Relaxed structures from a DFT study of interstitial C at the coincidence interface of tetragonal WSi2(110) with Ti-terminated TiN(111)

They can include metastable forms and reference structures, such as a clean host or a free molecule. Learned potentials proposed many of the starting structures, and made any amorphous part.

A periodic cell (CN27Si48Ti36W24), relaxed in r2SCAN with the first 30 atoms held:
136
Lattice="9.0291 0 0 4.4596 7.8509 0 1.1133 0.648 23.2139" pbc="T T T"
N 1.393 0.815 18.825
N 4.409 0.815 18.827
N 7.416 0.819 18.832
N 2.883 3.438 18.827
N 5.902 3.44 18.822
N 8.902 3.415 18.766
N 4.371 6.05 18.832
N 7.362 6.061 18.766
N 10.405 6.061 18.758
Ti 8.887 5.177 19.726
Ti 10.403 2.574 19.937
Ti 7.372 7.781 19.937
Ti 4.415 2.574 20.029
Ti 7.415 2.587 19.98
Ti 5.908 5.177 19.98
Ti 11.872 5.18 19.973
Ti 10.364 7.771 19.973
Ti 13.375 7.789 20.056
Si 8.938 2.495 22.19
Si 11.162 3.832 22.215
Si 6.611 3.853 22.22
Si 6.58 6.546 22.19
Si 11.195 6.52 22.194
Si 8.841 7.819 22.215
W 6.651 1.257 22.339
W 4.374 5.169 22.339
W 8.888 5.178 22.281
W 2.152 1.257 22.361
Si 4.374 2.55 22.499
Si 13.404 7.806 22.52
Si 6.691 1.273 1.323
W 8.939 2.582 1.335
Si 6.683 3.892 1.287
Si 11.187 3.889 1.33
Si 4.41 5.193 1.323
Si 8.915 5.191 1.278
W 6.658 6.501 1.335
Si 8.905 7.81 1.33
Si 2.162 1.26 1.384
W 4.441 2.587 1.361
W 11.155 6.495 1.37
Si 13.437 7.823 1.39
W 1.076 0.627 3.616
W 5.591 0.626 3.61
Si 3.341 1.945 3.614
Si 7.845 1.947 3.601
Si 5.573 3.244 3.6
Si 10.072 3.243 3.594
W 3.305 4.552 3.61
W 7.82 4.552 3.599
Si 5.567 5.861 3.601
Si 10.065 5.859 3.609
Si 7.794 7.157 3.594
Si 12.303 7.161 3.609
Si 2.223 1.292 5.849
Si 6.723 1.291 5.878
W 4.478 2.605 5.867
W 8.984 2.602 5.871
Si 6.724 3.912 5.859
Si 11.244 3.915 5.876
Si 4.444 5.206 5.878
Si 8.95 5.207 5.86
W 6.7 6.524 5.871
W 11.21 6.523 5.864
Si 8.959 7.842 5.876
Si 13.471 7.839 5.857
W 1.133 0.656 8.088
Si 3.411 1.983 8.088
Si 7.878 1.962 8.148
Si 10.129 3.268 8.149
W 7.852 4.567 8.121
Si 5.599 5.876 8.147
Si 10.116 5.885 8.115
Si 7.847 7.188 8.148
Si 12.324 7.171 8.066
W 5.636 0.65 8.156
Si 5.624 3.27 8.194
W 3.352 4.574 8.157
Si 2.38 1.38 10.233
Si 9.005 5.235 10.232
Si 13.442 7.817 10.157
W 4.55 2.64 10.389
W 9.043 2.574 10.368
W 11.223 6.528 10.353
W 6.708 6.586 10.366
Si 6.796 1.226 10.548
Si 11.262 3.928 10.541
Si 6.824 3.971 10.503
Si 4.426 5.295 10.546
Si 8.981 7.842 10.535
C 1.211 0.702 11.49
Ti 8.818 5.142 12.704
Ti 10.369 2.513 12.813
Ti 7.315 2.568 12.763
Ti 5.842 5.104 12.764
Ti 11.893 5.167 12.818
Ti 7.302 7.786 12.811
Ti 10.357 7.803 12.817
Ti 13.318 7.767 12.774
Ti 4.333 2.533 12.963
N 8.862 1.672 13.936
N 7.352 4.285 13.934
N 10.359 4.298 13.913
N 5.823 6.892 13.935
N 8.848 6.895 13.914
N 2.826 1.652 13.969
N 5.871 1.667 13.968
N 4.343 4.296 13.968
N 11.828 6.892 13.961
Ti 8.867 3.429 15.095
Ti 7.357 6.027 15.095
Ti 10.346 6.029 15.095
Ti 1.363 0.799 15.167
Ti 4.36 0.788 15.159
Ti 7.369 0.803 15.16
Ti 2.834 3.412 15.161
Ti 5.868 3.423 15.15
Ti 4.331 6.021 15.16
N 8.861 5.163 16.34
N 7.384 2.542 16.372
N 10.384 2.539 16.378
N 4.377 2.553 16.407
N 5.853 5.175 16.372
N 11.886 5.176 16.377
N 7.332 7.784 16.378
N 10.366 7.787 16.376
N 13.359 7.782 16.385
Ti 8.91 1.688 17.617
Ti 7.361 4.289 17.576
Ti 10.41 4.295 17.572
Ti 5.862 6.921 17.617
Ti 8.871 6.939 17.573
Ti 11.877 6.918 17.627
Ti 2.897 1.691 17.652
Ti 5.89 1.686 17.662
Ti 4.371 4.296 17.662

A slab (N27Si48Ti36W24, net moment 5.3 μB), relaxed in r2SCAN with the first 30 atoms held:
135
Lattice="9.0291 0 0 4.4596 7.8509 0 0 0 33.88" pbc="T T F"
N 1.391 0.818 12.52
N 4.408 0.818 12.522
N 7.414 0.821 12.527
N 2.881 3.44 12.522
N 5.901 3.442 12.517
N 8.901 3.417 12.461
N 4.369 6.053 12.527
N 7.361 6.063 12.461
N 10.404 6.063 12.454
Ti 8.886 5.179 13.422
Ti 10.401 2.576 13.632
Ti 7.371 7.783 13.632
Ti 4.413 2.576 13.725
Ti 7.414 2.59 13.675
Ti 5.907 5.179 13.675
Ti 11.871 5.183 13.668
Ti 10.363 7.774 13.668
Ti 13.374 7.792 13.751
Si 8.937 2.497 15.885
Si 11.16 3.834 15.91
Si 6.61 3.855 15.916
Si 6.579 6.549 15.885
Si 11.193 6.523 15.89
Si 8.839 7.822 15.91
W 6.65 1.259 16.034
W 4.373 5.172 16.034
W 8.887 5.18 15.976
W 2.151 1.26 16.056
Si 4.372 2.553 16.194
Si 13.402 7.808 16.215
Ti 4.403 2.571 6.504
Ti 7.401 2.569 6.502
Ti 10.423 2.562 6.503
Ti 5.883 5.178 6.502
Ti 8.899 5.188 6.504
Ti 11.904 5.185 6.503
Ti 7.369 7.808 6.503
Ti 10.382 7.801 6.503
Ti 13.395 7.804 6.501
N 2.901 1.696 7.611
N 5.909 1.693 7.611
N 8.916 1.693 7.608
N 4.384 4.313 7.611
N 7.395 4.312 7.606
N 10.406 4.309 7.604
N 5.869 6.928 7.607
N 8.88 6.932 7.604
N 11.896 6.931 7.609
Ti 1.398 0.821 8.82
Ti 4.408 0.822 8.82
Ti 7.418 0.822 8.826
Ti 2.886 3.438 8.82
Ti 5.894 3.438 8.819
Ti 8.904 3.436 8.802
Ti 4.372 6.055 8.826
Ti 7.379 6.057 8.802
Ti 10.393 6.057 8.802
N 8.891 5.183 10.043
N 4.398 2.567 10.084
N 7.403 2.555 10.063
N 10.416 2.555 10.064
N 5.871 5.187 10.063
N 11.913 5.187 10.065
N 7.36 7.807 10.064
N 10.388 7.808 10.065
N 13.386 7.799 10.071
Ti 2.906 1.699 11.334
Ti 5.899 1.695 11.348
Ti 8.918 1.697 11.312
Ti 4.381 4.303 11.348
Ti 7.372 4.299 11.268
Ti 10.421 4.304 11.269
Ti 5.874 6.928 11.312
Ti 8.883 6.947 11.269
Ti 11.88 6.923 11.316
Si 5.532 0.597 18.246
Si 7.78 1.913 18.245
W 10.026 3.22 18.25
Si 3.245 4.527 18.246
Si 7.77 4.53 18.206
Si 5.499 5.831 18.245
Si 10.005 5.831 18.203
W 7.745 7.139 18.25
Si 1.035 0.61 18.313
Si 3.252 1.9 18.304
W 5.529 3.226 18.28
W 12.244 7.134 18.283
W 2.142 1.254 20.543
W 6.656 1.254 20.53
Si 4.4 2.569 20.544
Si 8.909 2.573 20.526
Si 6.639 3.872 20.54
Si 11.141 3.872 20.524
W 4.372 5.179 20.53
W 8.886 5.18 20.524
Si 6.631 6.487 20.526
Si 11.132 6.487 20.542
Si 8.863 7.787 20.524
Si 13.372 7.791 20.544
Si 1.02 0.601 22.812
Si 5.536 0.602 22.806
Si 3.264 1.907 22.813
Si 7.776 1.907 22.806
W 5.516 3.218 22.795
W 10.029 3.216 22.793
Si 3.251 4.528 22.806
Si 7.769 4.529 22.804
Si 5.492 5.831 22.806
Si 10.003 5.83 22.805
W 7.743 7.143 22.793
W 12.257 7.141 22.795
W 2.142 1.254 25.046
W 6.656 1.254 25.044
W 4.372 5.18 25.044
W 8.886 5.18 25.045
Si 4.398 2.567 25.096
Si 8.911 2.567 25.093
Si 6.631 3.868 25.095
Si 11.145 3.867 25.094
Si 6.627 6.492 25.093
Si 11.141 6.492 25.095
Si 8.861 7.792 25.094
Si 13.374 7.792 25.096
W 5.514 3.217 27.224
W 10.028 3.217 27.222
W 7.744 7.142 27.222
W 12.258 7.142 27.224
Si 1.055 0.622 27.382
Si 5.569 0.622 27.382
Si 3.229 1.887 27.383
Si 7.743 1.887 27.381
Si 3.285 4.547 27.382
Si 7.799 4.547 27.382
Si 5.459 5.812 27.381
Si 9.973 5.812 27.382

A slab (CN27Si48Ti36W24, net moment 2.8 μB), relaxed in r2SCAN with the first 30 atoms held:
136
Lattice="9.0291 0 0 4.4596 7.8509 0 0 0 33.88" pbc="T T F"
N 1.391 0.818 12.52
N 4.408 0.818 12.522
N 7.414 0.821 12.527
N 2.881 3.44 12.522
N 5.901 3.442 12.517
N 8.901 3.417 12.461
N 4.369 6.053 12.527
N 7.361 6.063 12.461
N 10.404 6.063 12.454
Ti 8.886 5.18 13.422
Ti 10.402 2.576 13.632
Ti 7.371 7.783 13.632
Ti 4.413 2.576 13.725
Ti 7.414 2.59 13.675
Ti 5.907 5.179 13.675
Ti 11.871 5.183 13.668
Ti 10.363 7.774 13.668
Ti 13.374 7.792 13.751
Si 8.937 2.497 15.885
Si 11.16 3.834 15.91
Si 6.61 3.855 15.916
Si 6.579 6.549 15.885
Si 11.193 6.523 15.89
Si 8.839 7.822 15.91
W 6.65 1.259 16.034
W 4.373 5.172 16.034
W 8.887 5.18 15.976
W 2.151 1.26 16.056
Si 4.372 2.553 16.194
Si 13.402 7.808 16.215
C 7.422 0.825 5.314
Ti 8.849 0.002 6.413
Ti 7.407 2.471 6.413
Ti 10.462 7.85 6.416
Ti 4.383 2.577 6.513
Ti 10.436 2.574 6.514
Ti 5.873 5.175 6.513
Ti 8.904 5.178 6.513
Ti 11.907 5.163 6.514
Ti 7.37 7.817 6.514
N 2.899 1.696 7.618
N 5.91 1.693 7.616
N 8.916 1.693 7.619
N 4.385 4.311 7.619
N 7.392 4.325 7.591
N 10.406 4.31 7.612
N 5.882 6.92 7.591
N 8.869 6.922 7.587
N 11.893 6.931 7.615
Ti 1.405 0.806 8.816
Ti 4.405 0.806 8.815
Ti 2.886 3.438 8.836
Ti 5.904 3.448 8.815
Ti 8.894 3.448 8.798
Ti 4.387 6.057 8.821
Ti 7.38 6.057 8.81
Ti 10.378 6.06 8.799
Ti 7.42 0.821 8.854
N 8.892 5.182 10.043
N 4.403 2.565 10.082
N 7.403 2.558 10.064
N 10.412 2.552 10.062
N 5.87 5.185 10.063
N 11.913 5.192 10.063
N 7.361 7.809 10.064
N 10.385 7.806 10.066
N 13.388 7.798 10.072
Ti 2.906 1.698 11.335
Ti 5.897 1.696 11.344
Ti 8.92 1.698 11.307
Ti 4.381 4.304 11.348
Ti 7.373 4.295 11.264
Ti 10.422 4.304 11.274
Ti 5.87 6.93 11.306
Ti 8.885 6.949 11.264
Ti 11.882 6.92 11.312
Si 5.532 0.598 18.246
Si 7.78 1.913 18.245
W 10.026 3.22 18.25
Si 3.245 4.527 18.246
Si 7.77 4.53 18.206
Si 5.499 5.832 18.245
Si 10.005 5.831 18.203
W 7.745 7.14 18.25
Si 1.035 0.61 18.312
Si 3.252 1.901 18.304
W 5.529 3.226 18.28
W 12.244 7.135 18.283
W 2.142 1.255 20.543
W 6.656 1.255 20.53
Si 4.4 2.57 20.544
Si 8.909 2.574 20.526
Si 6.639 3.873 20.54
Si 11.141 3.872 20.524
W 4.371 5.18 20.531
W 8.886 5.18 20.524
Si 6.63 6.488 20.526
Si 11.132 6.488 20.542
Si 8.862 7.787 20.524
Si 13.371 7.791 20.544
Si 1.019 0.602 22.812
Si 5.536 0.603 22.806
Si 3.263 1.908 22.813
Si 7.776 1.907 22.806
W 5.515 3.219 22.795
W 10.028 3.217 22.793
Si 3.25 4.529 22.806
Si 7.768 4.53 22.804
Si 5.491 5.832 22.806
Si 10.003 5.831 22.805
W 7.743 7.144 22.793
W 12.256 7.142 22.794
W 2.141 1.255 25.046
W 6.656 1.255 25.044
W 4.371 5.18 25.044
W 8.886 5.18 25.045
Si 4.397 2.568 25.096
Si 8.911 2.567 25.093
Si 6.631 3.868 25.095
Si 11.145 3.868 25.093
Si 6.626 6.492 25.093
Si 11.14 6.492 25.095
Si 8.86 7.793 25.094
Si 13.374 7.792 25.096
W 5.514 3.218 27.224
W 10.028 3.218 27.222
W 7.744 7.143 27.222
W 12.258 7.143 27.224
Si 1.054 0.622 27.382
Si 5.569 0.622 27.381
Si 3.228 1.887 27.383
Si 7.743 1.887 27.381
Si 3.284 4.547 27.381
Si 7.798 4.547 27.382
Si 5.458 5.813 27.381
Si 9.973 5.813 27.382

A slab (CN27Si48Ti36W24, net moment 4 μB), relaxed in r2SCAN with the first 30 atoms held:
136
Lattice="9.0291 0 0 4.4596 7.8509 0 0 0 33.88" pbc="T T F"
N 1.391 0.818 12.52
N 4.408 0.818 12.522
N 7.414 0.821 12.527
N 2.881 3.44 12.522
N 5.901 3.442 12.517
N 8.901 3.417 12.461
N 4.369 6.053 12.527
N 7.361 6.063 12.461
N 10.404 6.063 12.454
Ti 8.886 5.18 13.422
Ti 10.402 2.576 13.632
Ti 7.371 7.783 13.632
Ti 4.413 2.576 13.725
Ti 7.414 2.59 13.675
Ti 5.907 5.179 13.675
Ti 11.871 5.183 13.668
Ti 10.363 7.774 13.668
Ti 13.374 7.792 13.751
Si 8.937 2.497 15.885
Si 11.16 3.834 15.91
Si 6.61 3.855 15.916
Si 6.579 6.549 15.885
Si 11.193 6.523 15.89
Si 8.839 7.822 15.91
W 6.65 1.259 16.034
W 4.373 5.172 16.034
W 8.887 5.18 15.976
W 2.151 1.26 16.056
Si 4.372 2.553 16.194
Si 13.402 7.808 16.215
C 4.37 4.294 5.288
Ti 4.399 2.658 6.437
Ti 2.958 5.139 6.437
Ti 5.801 5.137 6.436
Ti 7.409 2.56 6.512
Ti 10.418 2.561 6.512
Ti 8.894 5.171 6.504
Ti 7.359 7.81 6.504
Ti 10.393 7.81 6.505
Ti 13.389 7.806 6.51
N 2.889 1.7 7.601
N 5.919 1.699 7.605
N 8.917 1.692 7.597
N 7.391 4.299 7.595
N 10.408 4.298 7.592
N 5.858 6.934 7.6
N 8.881 6.929 7.586
N 11.904 6.937 7.603
N 4.386 4.311 7.771
Ti 1.394 0.823 8.816
Ti 4.407 0.835 8.79
Ti 7.422 0.824 8.824
Ti 2.868 3.429 8.833
Ti 5.911 3.427 8.833
Ti 8.904 3.431 8.797
Ti 7.367 6.049 8.772
Ti 10.404 6.048 8.774
Ti 4.372 6.074 8.837
N 8.892 5.184 10.036
N 4.398 2.563 10.089
N 7.402 2.555 10.072
N 10.417 2.554 10.072
N 5.876 5.189 10.069
N 11.909 5.189 10.07
N 7.362 7.806 10.057
N 10.386 7.806 10.057
N 13.387 7.799 10.08
Ti 2.909 1.696 11.335
Ti 5.896 1.692 11.349
Ti 8.918 1.697 11.303
Ti 4.381 4.303 11.348
Ti 7.375 4.304 11.268
Ti 10.419 4.309 11.269
Ti 5.878 6.928 11.312
Ti 8.883 6.945 11.261
Ti 11.876 6.922 11.315
Si 5.532 0.598 18.247
Si 7.78 1.913 18.245
Si 3.245 4.527 18.246
Si 7.77 4.531 18.207
Si 5.499 5.832 18.246
Si 10.005 5.831 18.203
Si 1.035 0.61 18.313
Si 3.252 1.901 18.305
W 5.529 3.226 18.28
W 10.026 3.22 18.25
W 7.745 7.14 18.25
W 12.244 7.135 18.283
W 2.142 1.255 20.544
W 6.656 1.255 20.531
Si 4.4 2.57 20.545
Si 8.909 2.574 20.526
Si 6.639 3.873 20.54
Si 11.141 3.872 20.524
W 4.371 5.18 20.531
W 8.886 5.181 20.524
Si 6.631 6.488 20.527
Si 11.132 6.488 20.542
Si 8.863 7.787 20.524
Si 13.372 7.791 20.544
Si 1.019 0.602 22.812
Si 5.536 0.603 22.806
Si 3.263 1.908 22.813
Si 7.776 1.907 22.806
W 5.515 3.219 22.795
W 10.028 3.217 22.793
Si 3.251 4.529 22.806
Si 7.768 4.53 22.804
Si 5.492 5.832 22.806
Si 10.003 5.831 22.805
W 7.743 7.144 22.793
W 12.256 7.142 22.795
W 2.141 1.255 25.047
W 6.656 1.255 25.044
W 4.371 5.18 25.044
W 8.886 5.18 25.045
Si 4.397 2.568 25.097
Si 8.911 2.568 25.094
Si 6.631 3.868 25.095
Si 11.145 3.868 25.094
Si 6.626 6.493 25.094
Si 11.14 6.492 25.095
Si 8.861 7.793 25.094
Si 13.374 7.793 25.096
W 5.514 3.218 27.224
W 10.028 3.218 27.222
W 7.744 7.143 27.222
W 12.258 7.143 27.224
Si 1.054 0.622 27.382
Si 5.569 0.622 27.381
Si 3.228 1.888 27.383
Si 7.743 1.887 27.381
Si 3.284 4.548 27.382
Si 7.798 4.548 27.382
Si 5.458 5.813 27.381
Si 9.973 5.813 27.382

A slab (CN27Si48Ti36W24, net moment 5.3 μB), relaxed in r2SCAN with the first 30 atoms held:
136
Lattice="9.0291 0 0 4.4596 7.8509 0 0 0 33.88" pbc="T T F"
N 1.391 0.818 12.52
N 4.408 0.818 12.522
N 7.414 0.821 12.527
N 2.881 3.44 12.522
N 5.901 3.442 12.517
N 8.901 3.417 12.461
N 4.369 6.053 12.527
N 7.361 6.063 12.461
N 10.404 6.063 12.454
Ti 8.886 5.18 13.422
Ti 10.402 2.576 13.632
Ti 7.371 7.783 13.632
Ti 4.413 2.576 13.725
Ti 7.414 2.59 13.675
Ti 5.907 5.179 13.675
Ti 11.871 5.183 13.668
Ti 10.363 7.774 13.668
Ti 13.374 7.792 13.751
Si 8.937 2.497 15.885
Si 11.16 3.834 15.91
Si 6.61 3.855 15.916
Si 6.579 6.549 15.885
Si 11.193 6.523 15.89
Si 8.839 7.822 15.91
W 6.65 1.259 16.034
W 4.373 5.172 16.034
W 8.887 5.18 15.976
W 2.151 1.26 16.056
Si 4.372 2.553 16.194
Si 13.402 7.808 16.215
Ti 4.403 2.571 6.504
Ti 7.401 2.569 6.503
Ti 10.422 2.562 6.503
Ti 5.883 5.178 6.503
Ti 8.899 5.188 6.504
Ti 11.904 5.185 6.503
Ti 7.369 7.808 6.503
Ti 10.382 7.801 6.503
Ti 13.395 7.804 6.501
N 2.9 1.696 7.611
N 5.909 1.693 7.611
N 8.916 1.693 7.608
N 4.384 4.313 7.612
N 7.395 4.312 7.606
N 10.406 4.309 7.605
N 5.869 6.928 7.608
N 8.88 6.931 7.605
N 11.896 6.931 7.609
Ti 1.398 0.821 8.821
Ti 4.408 0.822 8.82
Ti 7.418 0.823 8.826
Ti 2.886 3.438 8.82
Ti 5.894 3.438 8.82
Ti 8.904 3.436 8.802
Ti 4.372 6.055 8.826
Ti 7.379 6.057 8.802
Ti 10.393 6.057 8.802
N 8.891 5.183 10.043
N 4.398 2.567 10.084
N 7.403 2.555 10.064
N 10.416 2.555 10.064
N 5.872 5.187 10.064
N 11.913 5.187 10.065
N 7.36 7.807 10.064
N 10.388 7.808 10.065
N 13.386 7.799 10.071
Ti 2.906 1.699 11.334
Ti 5.899 1.695 11.348
Ti 8.918 1.697 11.312
Ti 4.381 4.303 11.348
Ti 7.373 4.299 11.268
Ti 10.421 4.304 11.27
Ti 5.874 6.928 11.312
Ti 8.883 6.947 11.27
Ti 11.88 6.923 11.316
Si 5.532 0.597 18.246
Si 7.78 1.913 18.246
W 10.026 3.22 18.25
Si 3.245 4.527 18.247
Si 7.771 4.53 18.207
Si 5.499 5.831 18.246
Si 10.005 5.831 18.204
W 7.745 7.139 18.248
Si 1.035 0.61 18.313
Si 3.252 1.9 18.304
W 5.529 3.226 18.279
W 12.244 7.134 18.283
W 2.142 1.253 20.541
W 6.656 1.255 20.528
Si 4.399 2.568 20.544
Si 8.909 2.572 20.528
Si 6.639 3.872 20.539
Si 11.14 3.871 20.526
W 4.371 5.179 20.531
W 8.887 5.18 20.525
Si 6.631 6.487 20.526
Si 11.133 6.488 20.544
Si 8.863 7.787 20.523
Si 13.371 7.791 20.546
Si 1.021 0.602 22.814
Si 5.541 0.604 22.805
Si 3.258 1.905 22.812
Si 7.774 1.906 22.808
W 5.513 3.219 22.793
W 10.025 3.213 22.796
Si 3.246 4.528 22.809
Si 7.771 4.528 22.8
Si 5.489 5.833 22.802
Si 10.007 5.829 22.808
W 7.745 7.142 22.791
W 12.259 7.144 22.797
W 6.65 1.263 25.049
W 4.36 5.186 25.04
W 8.897 5.173 25.041
W 2.148 1.245 25.051
Si 4.383 2.564 25.078
Si 8.904 2.565 25.102
Si 6.626 3.877 25.081
Si 11.147 3.86 25.111
Si 6.632 6.482 25.08
Si 11.138 6.498 25.112
Si 8.875 7.795 25.075
Si 13.381 7.793 25.104
W 5.435 3.256 27.204
W 7.822 7.102 27.203
W 9.965 3.147 27.258
W 12.32 7.212 27.26
Si 1.269 0.447 27.417
Si 5.524 0.636 27.403
Si 3.274 1.872 27.404
Si 7.528 2.06 27.416
Si 3.225 4.589 27.363
Si 7.775 4.568 27.371
Si 5.482 5.79 27.371
Si 10.031 5.77 27.364
C 8.913 1.254 28.188

A slab (N27Si48Ti36W24, net moment 5.4 μB), relaxed in r2SCAN with the first 30 atoms held:
135
Lattice="9.0291 0 0 4.4596 7.8509 0 0 0 33.88" pbc="T T F"
N 1.391 0.818 12.52
N 4.408 0.818 12.522
N 7.414 0.821 12.527
N 2.881 3.44 12.522
N 5.901 3.442 12.517
N 8.901 3.417 12.461
N 4.369 6.053 12.527
N 7.361 6.063 12.461
N 10.404 6.063 12.454
Ti 8.886 5.18 13.422
Ti 10.402 2.576 13.632
Ti 7.371 7.783 13.632
Ti 4.413 2.576 13.725
Ti 7.414 2.59 13.675
Ti 5.907 5.179 13.675
Ti 11.871 5.183 13.668
Ti 10.363 7.774 13.668
Ti 13.374 7.792 13.751
Si 8.937 2.497 15.885
Si 11.16 3.834 15.91
Si 6.61 3.855 15.916
Si 6.579 6.549 15.885
Si 11.193 6.523 15.89
Si 8.839 7.822 15.91
W 6.65 1.259 16.034
W 4.373 5.172 16.034
W 8.887 5.18 15.976
W 2.151 1.26 16.056
Si 4.372 2.553 16.194
Si 13.402 7.808 16.215
Ti 4.396 2.571 6.504
Ti 7.406 2.563 6.503
Ti 10.426 2.569 6.503
Ti 5.885 5.185 6.502
Ti 8.892 5.187 6.503
Ti 11.908 5.179 6.503
Ti 7.373 7.803 6.503
Ti 10.385 7.808 6.503
Ti 13.388 7.804 6.501
N 2.899 1.694 7.611
N 5.907 1.696 7.611
N 8.919 1.693 7.608
N 4.387 4.313 7.612
N 7.393 4.309 7.605
N 10.405 4.312 7.605
N 5.868 6.931 7.607
N 8.883 6.932 7.604
N 11.894 6.929 7.609
Ti 1.398 0.822 8.821
Ti 4.409 0.823 8.82
Ti 7.418 0.823 8.825
Ti 2.886 3.439 8.819
Ti 5.894 3.438 8.82
Ti 8.904 3.436 8.802
Ti 4.372 6.056 8.826
Ti 7.379 6.057 8.801
Ti 10.393 6.057 8.802
N 8.892 5.183 10.044
N 4.398 2.568 10.084
N 7.403 2.556 10.064
N 10.416 2.555 10.064
N 5.871 5.186 10.064
N 11.913 5.188 10.065
N 7.36 7.808 10.064
N 10.387 7.808 10.065
N 13.387 7.799 10.071
Ti 2.906 1.699 11.334
Ti 5.899 1.695 11.347
Ti 8.918 1.697 11.312
Ti 4.381 4.304 11.348
Ti 7.373 4.299 11.268
Ti 10.421 4.304 11.269
Ti 5.874 6.928 11.312
Ti 8.883 6.947 11.27
Ti 11.88 6.923 11.316
Si 5.533 0.597 18.246
Si 7.781 1.912 18.245
Si 3.246 4.526 18.246
Si 7.771 4.529 18.206
Si 5.5 5.831 18.245
Si 10.006 5.83 18.203
W 7.746 7.139 18.25
Si 1.036 0.609 18.312
Si 3.252 1.899 18.304
W 5.53 3.225 18.28
W 10.027 3.219 18.25
W 12.245 7.133 18.283
W 2.143 1.253 20.543
W 6.658 1.253 20.53
Si 4.402 2.567 20.544
Si 8.911 2.571 20.526
Si 6.641 3.87 20.54
Si 11.143 3.87 20.524
W 4.373 5.177 20.53
W 8.888 5.178 20.524
Si 6.632 6.486 20.526
Si 11.134 6.485 20.542
Si 8.864 7.785 20.524
Si 13.374 7.789 20.544
Si 1.022 0.599 22.812
Si 5.539 0.6 22.805
Si 3.267 1.905 22.813
Si 7.779 1.905 22.806
W 5.518 3.216 22.794
W 10.031 3.215 22.793
Si 3.254 4.526 22.806
Si 7.771 4.527 22.804
Si 5.495 5.829 22.806
Si 10.006 5.828 22.805
W 7.746 7.141 22.793
W 12.259 7.139 22.794
W 2.144 1.252 25.046
W 6.659 1.252 25.044
W 4.374 5.178 25.044
W 8.889 5.178 25.045
Si 4.401 2.566 25.096
Si 8.914 2.565 25.093
Si 6.634 3.866 25.095
Si 11.148 3.865 25.094
Si 6.63 6.49 25.093
Si 11.143 6.49 25.095
Si 8.863 7.79 25.094
Si 13.377 7.79 25.096
W 5.517 3.215 27.224
W 10.031 3.215 27.222
W 7.746 7.141 27.222
W 12.26 7.141 27.224
Si 1.058 0.62 27.382
Si 5.572 0.62 27.383
Si 3.232 1.885 27.382
Si 7.746 1.885 27.381
Si 3.287 4.545 27.382
Si 7.802 4.545 27.382
Si 5.461 5.811 27.381
Si 9.976 5.811 27.381
